Relaxed structures from a DFT study of gaseous TeHI; name: hydridoiodotellurium

They can include metastable forms and fragments. An ion may have rearranged or come apart. Learned potentials proposed many of the starting structures.

The neutral form of TeHI (1 H, 1 I and 1 Te atoms, singlet), relaxed in ωB97X-D3(BJ):
3
pbc="F F F"
Te -0.614 0.622 -0.506
H -0.957 0.249 1.066
I 1.571 -0.871 -0.56

The cation of TeHI (1 H, 1 I and 1 Te atoms, charge +1, doublet), relaxed in ωB97X-D3(BJ):
3
pbc="F F F"
Te -0.582 0.592 -0.514
H -0.955 0.249 1.065
I 1.537 -0.841 -0.55

The anion of TeHI (1 H, 1 I and 1 Te atoms, charge -1, doublet), relaxed in ωB97X-D3(BJ):
3
pbc="F F F"
Te -0.862 0.78 -0.408
H -0.907 0.208 1.14
I 1.769 -0.987 -0.732
